Relaxed structures: Fm-3m Pb(100) on Fd-3m Si(100)

5 cells of Pb(100) on 4 of Si(100), with [031] along [011]; the film is strained by −2.1% and −2.1% in the plane and +3.9% along its normal. The learned potential PET-MAD placed the film on the substrate, for up to three pairs of terminations. DFT then relaxed up to 6 Å on each side of the interface, with the rest of the substrate held and the rest of the film rigid, and the same atoms of each slab alone.

The interface (H8Pb25Si68), relaxed in r2SCAN+rVV10:
101
Lattice="7.6806 0 0 0 7.6806 0 0 0 50.4" pbc="T T F"
H 1.923 1.66 7.317
H 5.763 1.66 7.317
H 1.923 5.5 7.317
H 5.763 5.5 7.317
H 1.915 3.691 8.467
H 5.755 3.691 8.467
H 1.915 7.531 8.467
H 5.755 7.531 8.467
Si 1.92 2.223 8.691
Si 5.76 2.223 8.691
Si 1.92 6.063 8.691
Si 5.76 6.063 8.691
Si 3.839 1.895 9.982
Si 7.679 1.895 9.982
Si 3.839 5.736 9.982
Si 7.679 5.736 9.982
Si 0 3.818 11.338
Si 3.841 3.818 11.338
Si 0 7.658 11.338
Si 3.841 7.658 11.338
Si 1.92 0.002 12.694
Si 5.76 0.002 12.694
Si 1.92 3.842 12.694
Si 5.76 3.842 12.694
Si 1.92 1.92 14.049
Si 5.76 1.92 14.049
Si 1.92 5.76 14.049
Si 5.76 5.76 14.049
Si 0 1.92 15.407
Si 3.84 1.92 15.407
Si 0 5.76 15.407
Si 3.84 5.76 15.407
Si 0 0 16.764
Si 3.84 0 16.764
Si 0 3.84 16.764
Si 3.84 3.84 16.764
Si 1.92 0 18.122
Si 5.76 0 18.122
Si 1.92 3.84 18.122
Si 5.76 3.84 18.122
Si 1.92 1.92 19.48
Si 5.76 1.92 19.48
Si 1.92 5.76 19.48
Si 5.76 5.76 19.48
Si 0 1.92 20.838
Si 3.84 1.92 20.838
Si 0 5.76 20.838
Si 3.84 5.76 20.838
Si 0 0 22.195
Si 3.84 0 22.195
Si 0 3.84 22.195
Si 3.84 3.84 22.195
Si 1.92 0 23.553
Si 5.76 0 23.553
Si 1.92 3.84 23.553
Si 5.76 3.84 23.553
Si 1.92 1.92 24.911
Si 5.76 1.92 24.911
Si 1.92 5.76 24.911
Si 5.76 5.76 24.911
Si 3.842 1.915 26.22
Si 3.838 5.765 26.219
Si 7.673 1.922 26.345
Si 0.006 5.763 26.344
Si 3.839 -0.001 27.546
Si 3.839 3.84 27.53
Si 7.679 0.001 27.765
Si 7.68 3.843 27.762
Si 2.02 0.015 29.029
Si 2.027 3.832 29.016
Si 5.65 3.852 29.016
Si 5.658 7.662 29.03
Si 2.681 1.927 30.288
Si 5.115 1.919 30.259
Si 2.558 5.762 30.269
Si 4.992 5.752 30.289
Pb 6.683 1.597 32.608
Pb 0.982 6.161 32.608
Pb 3.823 0.051 32.688
Pb 1.953 2.947 32.833
Pb 5.708 4.812 32.851
Pb 4.56 2.393 35.082
Pb 3.094 5.384 35.097
Pb 1.538 0.777 35.343
Pb 6.129 7.008 35.339
Pb 7.679 3.892 35.409
Pb 3.833 0.049 37.703
Pb 6.906 1.585 37.703
Pb 2.297 3.121 37.703
Pb 5.369 4.657 37.703
Pb 0.761 6.193 37.703
Pb 1.529 0.813 40.369
Pb 4.601 2.349 40.369
Pb 7.673 3.885 40.369
Pb 3.065 5.422 40.369
Pb 6.137 6.958 40.369
Pb 3.833 0.045 42.834
Pb 6.906 1.581 42.834
Pb 2.297 3.118 42.834
Pb 5.369 4.654 42.834
Pb 0.761 6.19 42.834

The strained slab of Fm-3m Pb(100) alone (Pb25), relaxed in r2SCAN+rVV10:
25
Lattice="7.6806 0 0 0 7.6806 0 0 0 24" pbc="T T F"
Pb 3.831 0.059 7.211
Pb 6.903 1.595 7.211
Pb 2.295 3.131 7.211
Pb 5.367 4.667 7.211
Pb 0.759 6.203 7.211
Pb 1.527 0.826 9.527
Pb 4.599 2.362 9.527
Pb 7.671 3.898 9.527
Pb 3.063 5.434 9.527
Pb 6.135 6.97 9.527
Pb 3.831 0.058 11.992
Pb 6.903 1.594 11.992
Pb 2.295 3.13 11.992
Pb 5.367 4.667 11.992
Pb 0.759 6.203 11.992
Pb 1.526 0.823 14.659
Pb 4.599 2.359 14.659
Pb 7.671 3.895 14.659
Pb 3.062 5.431 14.659
Pb 6.135 6.967 14.659
Pb 3.831 0.055 17.123
Pb 6.903 1.591 17.123
Pb 2.295 3.127 17.123
Pb 5.367 4.663 17.123
Pb 0.759 6.2 17.123
